Relaxed structures: R-3c Ni3C(10-14) on F-43m ZnS(110)

2 cells of Ni3C(10-14) on 3 of ZnS(110), with [20-2-1] along [1-1-2]; the film is strained by +2.3% and −2.7% in the plane and −0.1% along its normal. The learned potential PET-MAD placed the film on the substrate, for up to three pairs of terminations. DFT then relaxed up to 6 Å on each side of the interface, with the rest of the substrate held and the rest of the film rigid, and the same atoms of each slab alone.

The interface (20 C, 60 Ni, 30 S and 30 Zn atoms), relaxed in r2SCAN+rVV10:
140
Lattice="3.7975 5.3705 0 -7.595 5.3705 0 0 0 43.2" pbc="T T F"
S -3.799 4.121 6.634
S -0.002 4.121 6.634
S -3.799 9.491 6.634
Zn -1.902 3.067 7.2
Zn 1.896 3.067 7.2
Zn -1.902 8.438 7.2
Zn -3.796 5.366 8.575
Zn 0.002 5.366 8.575
Zn -3.796 10.737 8.575
S -1.898 1.343 8.676
S -5.695 6.714 8.676
S -1.898 6.714 8.676
S -3.796 4.047 10.533
S 0.001 4.047 10.533
S -3.796 9.418 10.533
Zn -1.898 2.696 10.582
Zn 1.9 2.696 10.582
Zn -1.898 8.066 10.582
Zn 0 0 12.453
S -1.899 1.343 12.453
Zn -3.798 5.37 12.453
Zn 0 5.37 12.453
S -5.696 6.713 12.453
S -1.899 6.713 12.453
Zn -1.899 2.685 14.352
Zn 1.899 2.685 14.352
S -3.797 4.028 14.352
S 0 4.028 14.352
Zn -1.899 8.056 14.352
S -3.798 9.398 14.352
Zn 0 0 16.25
S -1.899 1.343 16.25
Zn -3.798 5.37 16.25
Zn 0 5.37 16.25
S -5.696 6.713 16.25
S -1.899 6.713 16.25
Zn -1.899 2.685 18.149
Zn 1.899 2.685 18.149
S -3.797 4.028 18.149
S 0 4.028 18.149
Zn -1.899 8.056 18.149
S -3.798 9.398 18.149
Zn -7.543 5.391 20.022
Zn -0.019 5.384 20.039
S -1.928 6.68 20.012
S 1.918 6.668 19.995
Zn -3.811 5.338 20.098
S -5.668 6.742 20.071
Zn -1.867 2.688 21.805
Zn 1.91 2.835 21.874
S -0.032 4.097 21.948
Zn -1.931 7.971 21.931
S -3.736 9.433 21.911
S -3.821 3.902 21.96
S -2.224 6.421 23.692
S -1.994 1.423 23.828
Zn -7.292 5.253 23.865
S -6.006 7.17 23.891
Zn -0.263 5.204 24.067
Zn -3.655 3.898 24.32
Ni -1.284 3.119 25.139
Ni -1.783 7.937 25.123
Ni 2.042 5.044 25.163
Ni -5.022 5.818 25.196
Ni -2.44 5.47 25.79
Ni 0.579 7.145 25.813
Ni 1.333 2.733 25.87
Ni -3.225 9.927 26.131
Ni -0.099 4.87 26.631
C -0.298 3.042 26.684
Ni -4.352 3.946 26.747
C -4.039 5.775 26.723
C 1.509 5.802 26.741
Ni -0.611 1.238 26.845
Ni -3.871 7.603 26.794
C -2.254 8.517 26.768
Ni -1.988 3.435 27.521
Ni -1.311 7.017 27.512
Ni 2.384 4.317 27.551
Ni -5.754 6.086 27.571
Ni 0.476 2.905 28.392
Ni -3.28 5.597 28.398
Ni 1.116 6.483 28.403
Ni -2.631 9.126 28.481
Ni -0.25 0.591 29.234
Ni -4.034 3.281 29.24
C -2.409 4.138 29.197
Ni -0.793 5.013 29.205
C -6.224 6.831 29.205
C -0.54 6.836 29.203
Ni -4.603 7.7 29.231
C -4.331 9.517 29.199
Ni -1.532 2.691 30.002
Ni 1.603 4.5 30.009
Ni -5.332 5.379 30.011
Ni -2.192 7.169 30.015
Ni 0.944 2.181 30.877
Ni -2.854 4.866 30.877
Ni 0.294 6.662 30.876
Ni -3.503 9.347 30.876
Ni -0.992 0.713 31.683
C -0.719 2.53 31.683
Ni -4.79 3.398 31.683
Ni -0.443 4.348 31.684
C -4.517 5.215 31.683
C 1.18 5.219 31.684
Ni -4.24 7.033 31.684
C -2.618 7.904 31.684
Ni -2.388 2.887 32.477
Ni 2.071 3.764 32.478
Ni -6.185 5.573 32.477
Ni -1.727 6.449 32.478
Ni 0.107 2.382 33.351
Ni -3.691 5.067 33.351
Ni 0.763 5.947 33.351
Ni -3.035 8.632 33.351
Ni -1.171 4.477 34.12
Ni 3.165 5.438 34.119
Ni -4.969 7.162 34.12
Ni -0.633 8.124 34.119
C -2.8 3.614 34.152
C -6.598 6.3 34.152
C -0.903 6.3 34.152
C -4.701 8.985 34.152
Ni -1.945 2.173 34.994
Ni 1.25 3.942 34.993
Ni -5.742 4.858 34.994
Ni -2.548 6.628 34.993
Ni 0.61 1.664 35.819
Ni -3.188 4.349 35.819
Ni -0.08 6.179 35.819
Ni -3.878 8.864 35.819
Ni -0.734 3.744 36.47
Ni 2.328 5.607 36.47
Ni -4.531 6.429 36.47
Ni -1.469 8.293 36.47
C -1.02 1.977 36.588
C -4.818 4.662 36.588
C 0.757 4.747 36.589
C -3.04 7.432 36.589

The strained slab of R-3c Ni3C(10-14) alone (20 C and 60 Ni atoms), relaxed in r2SCAN+rVV10:
80
Lattice="3.7975 5.3705 0 -7.595 5.3705 0 0 0 25.6" pbc="T T F"
Ni -1.427 3.387 7.135
Ni 2.236 4.824 7.134
Ni -5.222 6.072 7.134
Ni -1.563 7.512 7.134
Ni 1.351 2.759 7.858
Ni -2.446 5.445 7.858
Ni 0.717 7.235 7.857
Ni -3.079 9.921 7.858
C -0.313 3.064 8.487
C -4.109 5.75 8.488
C 1.56 5.769 8.486
C -2.237 8.455 8.487
Ni -0.565 1.24 8.589
Ni -4.361 3.925 8.589
Ni -0.076 4.922 8.589
Ni -3.874 7.608 8.589
Ni -1.989 3.425 9.454
Ni 2.458 4.308 9.454
Ni -5.786 6.111 9.454
Ni -1.339 6.994 9.454
Ni 0.45 2.915 10.263
Ni -3.347 5.601 10.263
Ni 1.165 6.438 10.262
Ni -2.633 9.124 10.263
Ni -0.247 0.604 11.099
Ni -4.044 3.289 11.1
C -2.427 4.176 11.08
Ni -0.782 5.01 11.098
C -0.485 6.83 11.078
C -6.225 6.862 11.079
Ni -4.579 7.695 11.099
C -4.283 9.515 11.079
Ni -1.546 2.701 11.883
Ni 1.629 4.486 11.884
Ni -5.343 5.386 11.883
Ni -2.169 7.171 11.885
Ni 0.955 2.184 12.749
Ni -2.842 4.87 12.749
Ni 0.305 6.665 12.748
Ni -3.492 9.35 12.748
Ni -0.981 0.716 13.555
C -0.708 2.534 13.555
Ni -4.778 3.402 13.555
Ni -0.432 4.351 13.556
C -4.506 5.219 13.555
C 1.191 5.222 13.556
Ni -4.229 7.037 13.556
C -2.606 7.908 13.556
Ni -2.377 2.891 14.348
Ni -6.174 5.576 14.348
Ni 2.082 3.768 14.35
Ni -1.715 6.453 14.35
Ni 0.118 2.385 15.223
Ni -3.679 5.071 15.223
Ni 0.774 5.95 15.223
Ni -3.024 8.636 15.223
C -2.789 3.618 16.024
Ni -1.16 4.48 15.992
Ni 3.176 5.442 15.991
C -6.586 6.303 16.024
C -0.892 6.303 16.024
Ni -4.957 7.166 15.992
Ni -0.622 8.127 15.991
C -4.689 8.989 16.024
Ni -1.934 2.177 16.866
Ni 1.261 3.946 16.865
Ni -5.731 4.862 16.866
Ni -2.536 6.631 16.865
Ni 0.621 1.668 17.691
Ni -3.176 4.353 17.691
Ni -0.069 6.183 17.691
Ni -3.866 8.868 17.691
Ni -0.722 3.748 18.342
Ni 2.34 5.611 18.342
Ni -4.52 6.433 18.342
Ni -1.458 8.296 18.342
C -1.009 1.98 18.46
C -4.806 4.666 18.46
C 0.769 4.751 18.461
C -3.029 7.436 18.461

The interface (20 C, 60 Ni, 30 S and 30 Zn atoms), relaxed in r2SCAN+rVV10:
140
Lattice="3.7975 5.3705 0 -7.595 5.3705 0 0 0 43.2" pbc="T T F"
S -3.799 4.121 6.595
S -0.002 4.121 6.595
S -3.799 9.491 6.595
Zn -1.902 3.067 7.16
Zn 1.896 3.067 7.16
Zn -1.902 8.438 7.16
Zn -3.796 5.366 8.535
Zn 0.002 5.366 8.535
Zn -3.796 10.737 8.535
S -1.898 1.343 8.636
S -5.695 6.714 8.636
S -1.898 6.714 8.636
Zn -1.898 2.696 10.543
Zn 1.9 2.696 10.543
S -3.796 4.047 10.493
S 0.001 4.047 10.493
Zn -1.898 8.066 10.543
S -3.796 9.418 10.493
Zn 0 0 12.413
S -1.899 1.343 12.413
Zn -3.798 5.37 12.413
Zn 0 5.37 12.413
S -5.696 6.713 12.413
S -1.899 6.713 12.413
Zn -1.899 2.685 14.312
Zn 1.899 2.685 14.312
S -3.797 4.028 14.312
S 0 4.028 14.312
Zn -1.899 8.056 14.312
S -3.798 9.398 14.312
Zn 0 0 16.211
S -1.899 1.343 16.211
Zn -3.798 5.37 16.211
Zn 0 5.37 16.211
S -5.696 6.713 16.211
S -1.899 6.713 16.211
Zn -1.899 2.685 18.11
Zn 1.899 2.685 18.11
S -3.797 4.028 18.11
S 0 4.028 18.11
Zn -1.899 8.056 18.11
S -3.798 9.398 18.11
Zn -0.009 0.012 20.006
Zn -3.792 5.356 20.021
Zn -0.001 5.358 20.028
S -5.685 6.694 20.006
S -1.902 6.699 19.978
S 1.886 6.71 19.978
Zn -1.931 2.756 21.81
S -3.864 4.046 21.948
S 0.044 3.956 21.884
Zn -5.651 8.04 21.865
Zn -1.91 8.062 21.87
S -3.779 9.428 21.917
S -1.844 6.4 23.443
S 1.818 6.765 23.635
Zn 0.123 5.159 23.892
Zn 3.575 5.199 23.925
Zn -3.831 5.311 23.925
S -5.489 7.114 24.049
Ni -2.183 2.623 25.439
Ni 2.225 3.521 25.411
Ni -5.956 5.488 25.467
Ni -1.533 6.307 25.559
C -4.282 5.011 26.122
C -0.585 2.336 26.201
Ni -0.239 4.137 26.162
C 1.392 4.928 26.189
Ni 2.984 5.861 26.231
Ni -4.029 6.859 26.23
C -2.418 7.732 26.22
Ni -0.81 8.601 26.221
Ni -2.655 4.612 26.94
Ni -3.275 9.189 26.927
Ni 1.054 2.01 27.011
Ni 0.508 6.407 26.973
Ni -1.353 2.482 27.881
Ni 1.796 4.294 27.897
Ni -5.096 5.171 27.854
Ni -2.001 6.96 27.886
Ni -3.848 3.044 28.648
C -6.017 6.606 28.639
Ni -4.405 7.495 28.637
C -4.113 9.303 28.631
Ni -0.048 0.378 28.676
C -2.243 3.936 28.655
Ni -0.615 4.79 28.657
C -0.326 6.602 28.652
Ni -3.13 5.38 29.447
Ni -2.457 8.951 29.446
Ni 0.693 2.694 29.465
Ni 1.338 6.258 29.453
Ni -1.806 3.206 30.328
Ni 2.658 4.087 30.322
Ni -5.597 5.895 30.321
Ni -1.154 6.766 30.328
Ni -0.411 1.034 31.12
C -0.138 2.855 31.121
Ni -4.208 3.72 31.12
Ni 0.143 4.675 31.121
C -3.935 5.54 31.121
C 1.764 5.542 31.12
Ni -3.655 7.361 31.121
C -2.033 8.227 31.12
Ni 1.522 2.501 31.927
Ni -2.275 5.186 31.927
Ni 0.875 6.991 31.927
Ni -2.923 9.676 31.927
Ni -0.971 3.019 32.789
Ni 2.195 4.809 32.79
Ni -4.768 5.704 32.789
Ni -1.602 7.494 32.79
Ni 0.336 0.908 33.58
Ni -3.461 3.594 33.58
C -1.849 4.473 33.604
Ni -0.231 5.337 33.579
C 0.061 7.15 33.605
C -5.646 7.159 33.604
Ni -4.028 8.023 33.579
C -3.737 9.835 33.605
Ni 1.02 3.233 34.36
Ni -2.778 5.918 34.36
Ni 1.733 6.756 34.359
Ni -2.064 9.441 34.359
Ni -1.38 3.743 35.283
Ni 3.013 4.662 35.285
Ni -5.178 6.428 35.283
Ni -0.785 7.347 35.285
Ni -0.067 1.585 36.017
Ni -3.865 4.271 36.017
Ni 0.542 5.184 36.016
Ni -3.256 7.869 36.016
C 0.251 3.382 36.13
C -3.547 6.067 36.13
C 2.129 6.081 36.129
C -1.668 8.766 36.129
Ni -2.579 2.172 36.62
Ni 1.932 3.006 36.623
Ni -6.376 4.858 36.62
Ni -1.866 5.691 36.623

The strained slab of R-3c Ni3C(10-14) alone (20 C and 60 Ni atoms), relaxed in r2SCAN+rVV10:
80
Lattice="3.7975 5.3705 0 -7.595 5.3705 0 0 0 24" pbc="T T F"
Ni -2.214 2.685 6.484
Ni 2.279 3.535 6.484
Ni -6.011 5.371 6.484
Ni -1.519 6.221 6.483
C -0.541 2.316 6.968
C -4.338 5.002 6.968
C 1.374 4.99 6.968
C -2.423 7.676 6.968
Ni -0.218 4.112 7.123
Ni 2.959 5.893 7.123
Ni -4.015 6.797 7.124
Ni -0.838 8.578 7.123
Ni 1.089 1.951 7.834
Ni -2.708 4.636 7.833
Ni 0.486 6.404 7.833
Ni -3.311 9.09 7.834
Ni -1.29 2.476 8.765
Ni 1.775 4.337 8.765
Ni -5.087 5.162 8.765
Ni -2.022 7.023 8.765
Ni -0.058 0.366 9.547
Ni -3.855 3.051 9.546
C -2.234 3.909 9.514
Ni -0.624 4.795 9.547
C -6.032 6.594 9.514
C -0.357 6.609 9.514
Ni -4.422 7.48 9.547
C -4.155 9.294 9.514
Ni 0.687 2.687 10.326
Ni -3.11 5.372 10.326
Ni 1.316 6.273 10.325
Ni -2.482 8.958 10.325
Ni -1.811 3.213 11.206
Ni 2.643 4.088 11.206
Ni -5.609 5.898 11.206
Ni -1.154 6.774 11.206
Ni -0.419 1.037 11.995
C -0.145 2.858 11.996
Ni -4.216 3.723 11.995
Ni 0.135 4.678 11.996
C -3.943 5.543 11.996
C 1.756 5.545 11.994
Ni -3.663 7.364 11.996
C -2.041 8.23 11.994
Ni 1.515 2.504 12.802
Ni -2.283 5.189 12.802
Ni 0.867 6.994 12.802
Ni -2.93 9.679 12.802
Ni -0.979 3.022 13.664
Ni 2.187 4.812 13.664
Ni -4.776 5.707 13.664
Ni -1.61 7.497 13.664
Ni 0.328 0.911 14.454
Ni -3.469 3.597 14.454
C -1.857 4.477 14.478
Ni -0.239 5.34 14.454
C -5.654 7.162 14.478
C 0.053 7.153 14.479
Ni -4.036 8.026 14.454
C -3.744 9.838 14.479
Ni 1.012 3.236 15.234
Ni -2.786 5.921 15.234
Ni 1.725 6.759 15.233
Ni -2.072 9.444 15.233
Ni -1.388 3.746 16.158
Ni 3.005 4.665 16.159
Ni -5.186 6.431 16.158
Ni -0.792 7.35 16.159
Ni -0.075 1.588 16.892
Ni -3.872 4.274 16.892
Ni 0.534 5.187 16.891
Ni -3.263 7.872 16.891
C 0.243 3.385 17.005
C -3.554 6.07 17.005
C 2.121 6.084 17.003
C -1.676 8.77 17.003
Ni -2.587 2.176 17.494
Ni 1.924 3.009 17.497
Ni -6.384 4.861 17.494
Ni -1.873 5.694 17.497

The interface (20 C, 60 Ni, 30 S and 30 Zn atoms), relaxed in r2SCAN+rVV10:
140
Lattice="3.7975 5.3705 0 -7.595 5.3705 0 0 0 44.8" pbc="T T F"
S -3.799 4.121 7.253
S -0.002 4.121 7.253
S -3.799 9.491 7.253
Zn -1.902 3.067 7.818
Zn 1.896 3.067 7.818
Zn -1.902 8.438 7.818
Zn -3.796 5.366 9.193
Zn 0.002 5.366 9.193
Zn -3.796 10.737 9.193
S -1.898 1.343 9.295
S -5.695 6.714 9.295
S -1.898 6.714 9.295
Zn -1.898 2.696 11.201
Zn 1.9 2.696 11.201
S -3.796 4.047 11.152
S 0.001 4.047 11.152
Zn -1.898 8.066 11.201
S -3.796 9.418 11.152
Zn 0 0 13.072
S -1.899 1.343 13.072
Zn -3.798 5.37 13.072
Zn 0 5.37 13.072
S -5.696 6.713 13.072
S -1.899 6.713 13.072
Zn -1.899 2.685 14.97
Zn 1.899 2.685 14.97
S -3.797 4.028 14.97
S 0 4.028 14.97
Zn -1.899 8.056 14.97
S -3.798 9.398 14.97
Zn 0 0 16.869
S -1.899 1.343 16.869
Zn -3.798 5.37 16.869
Zn 0 5.37 16.869
S -5.696 6.713 16.869
S -1.899 6.713 16.869
Zn -1.899 2.685 18.768
Zn 1.899 2.685 18.768
S -3.797 4.028 18.768
S 0 4.028 18.768
Zn -1.899 8.056 18.768
S -3.798 9.398 18.768
Zn -3.799 5.389 20.644
Zn -0.002 5.402 20.646
S 1.91 6.703 20.628
S -5.713 6.691 20.669
S -1.908 6.731 20.656
Zn -3.809 10.69 20.739
Zn -1.883 2.758 22.441
S 0.038 4.033 22.51
S -3.827 4.053 22.541
Zn -5.691 8.051 22.533
Zn -1.919 8.104 22.546
S -3.826 9.404 22.709
S -1.939 1.455 24.307
Zn -3.855 5.485 24.336
S -1.798 6.567 24.251
Zn 0.055 5.191 24.534
S -5.941 6.784 24.537
Zn 3.586 5.271 24.795
Ni -1.404 2.756 26.05
C 0.127 3.825 26.148
Ni -5.483 5.286 26.233
Ni -2.392 7.149 26.271
C -2.095 8.902 26.305
C -3.81 6.012 26.485
Ni 1.342 2.441 26.592
Ni 1.581 4.892 26.596
Ni -3.752 9.21 26.948
Ni -2.992 4.556 27.05
Ni -0.053 6.646 27.027
C 1.756 6.711 27.053
Ni -0.399 0.863 27.58
Ni -0.437 4.2 27.877
Ni -4.3 6.922 27.938
Ni -1.224 8.748 27.904
Ni -2.352 2.616 28.514
C -6.072 7.269 28.473
C -4.021 10.015 28.635
Ni 1.964 3.712 28.744
C -2.107 4.526 28.654
Ni -1.929 6.375 28.713
C -0.331 7.305 28.723
Ni -6.129 5.434 28.803
Ni 0.007 2.283 29.491
Ni -3.772 4.888 29.508
Ni 0.584 5.829 29.48
Ni -3.212 8.521 29.495
Ni -1.348 4.41 30.334
Ni 3.113 5.34 30.311
Ni -5.142 7.117 30.323
Ni -0.675 8.008 30.376
Ni -2.074 2.12 31.148
C -0.451 2.991 31.148
Ni 1.175 3.856 31.147
Ni -5.871 4.806 31.148
C -4.248 5.677 31.148
C 1.447 5.673 31.147
Ni -2.623 6.541 31.147
C -2.35 8.358 31.147
Ni 0.437 1.544 31.955
Ni -3.361 4.23 31.955
Ni -0.215 6.029 31.955
Ni -4.012 8.714 31.955
Ni -0.885 3.73 32.811
Ni 2.288 5.513 32.811
Ni -4.682 6.415 32.811
Ni -1.509 8.198 32.811
Ni -2.807 2.244 33.607
Ni 1.529 3.206 33.607
C -2.562 4.071 33.623
Ni -6.604 4.929 33.607
Ni -2.269 5.891 33.607
C -0.627 6.731 33.624
C -6.36 6.756 33.623
C -4.424 9.416 33.624
Ni -0.419 1.777 34.436
Ni -4.216 4.463 34.436
Ni 0.291 5.303 34.438
Ni -3.506 7.988 34.438
Ni -1.708 3.904 35.248
Ni 2.727 4.797 35.247
Ni -5.506 6.589 35.248
Ni -1.071 7.483 35.247
Ni 0.821 3.295 36.117
Ni -2.976 5.98 36.117
Ni 1.311 6.975 36.116
Ni -2.486 9.66 36.116
C -0.819 2.442 36.197
C -4.617 5.127 36.197
C 1.054 5.144 36.2
C -2.743 7.83 36.2
Ni 0.049 0.981 36.833
Ni -3.748 3.666 36.833
Ni -0.615 5.475 36.833
Ni -4.412 8.16 36.833
Ni -1.477 3.395 37.562
Ni 2.176 4.846 37.561
Ni -5.274 6.08 37.562
Ni -1.621 7.531 37.561

The strained slab of R-3c Ni3C(10-14) alone (20 C and 60 Ni atoms), relaxed in r2SCAN+rVV10:
80
Lattice="3.7975 5.3705 0 -7.595 5.3705 0 0 0 25.6" pbc="T T F"
C -0.036 3.502 7.146
C -3.833 6.187 7.146
C 1.746 6.27 7.146
C -2.051 8.956 7.146
Ni -1.596 2.631 7.274
Ni 1.445 4.509 7.274
Ni -5.393 5.317 7.274
Ni -2.352 7.194 7.274
Ni 0.784 2.063 7.907
Ni -3.013 4.749 7.908
Ni 0.116 6.563 7.908
Ni -3.681 9.249 7.908
Ni -0.531 4.29 8.75
Ni -4.328 6.976 8.749
Ni 2.654 6.066 8.75
Ni -1.143 8.751 8.75
Ni -2.45 2.81 9.601
Ni 1.899 3.763 9.601
C -2.184 4.634 9.565
Ni -6.247 5.495 9.601
Ni -1.899 6.448 9.601
C -5.981 7.319 9.565
C -0.268 7.308 9.565
C -4.066 9.993 9.565
Ni -0.051 2.294 10.374
Ni -3.849 4.98 10.374
Ni 0.611 5.851 10.373
Ni -3.186 8.537 10.373
Ni -1.358 4.474 11.249
Ni 3.105 5.349 11.249
Ni -5.155 7.16 11.249
Ni -0.692 8.035 11.249
Ni -2.087 2.151 12.045
C -0.464 3.022 12.045
Ni 1.161 3.886 12.044
Ni -5.885 4.836 12.045
C -4.262 5.707 12.045
C 1.434 5.704 12.044
Ni -2.636 6.571 12.044
C -2.363 8.389 12.044
Ni 0.423 1.575 12.851
Ni -3.374 4.26 12.851
Ni -0.228 6.059 12.851
Ni -4.026 8.744 12.851
Ni -0.898 3.76 13.708
Ni 2.275 5.544 13.708
Ni -4.695 6.446 13.708
Ni -1.522 8.229 13.708
Ni -2.82 2.274 14.504
Ni 1.516 3.236 14.504
C -2.576 4.101 14.52
Ni -6.617 4.959 14.504
Ni -2.282 5.922 14.504
C -6.373 6.786 14.52
C -0.64 6.761 14.521
C -4.438 9.446 14.521
Ni -0.432 1.808 15.333
Ni -4.23 4.493 15.333
Ni 0.278 5.333 15.335
Ni -3.52 8.018 15.335
Ni -1.722 3.934 16.144
Ni 2.714 4.828 16.144
Ni -5.519 6.619 16.144
Ni -1.084 7.513 16.144
Ni 0.808 3.326 17.014
Ni -2.99 6.011 17.014
Ni 1.298 7.005 17.013
Ni -2.5 9.69 17.013
C -0.833 2.473 17.094
C -4.63 5.158 17.094
C 1.041 5.175 17.097
C -2.756 7.86 17.097
Ni 0.036 1.012 17.73
Ni -3.761 3.697 17.73
Ni -0.628 5.506 17.73
Ni -4.426 8.191 17.73
Ni -1.49 3.426 18.458
Ni 2.163 4.876 18.458
Ni -5.287 6.111 18.458
Ni -1.635 7.561 18.458
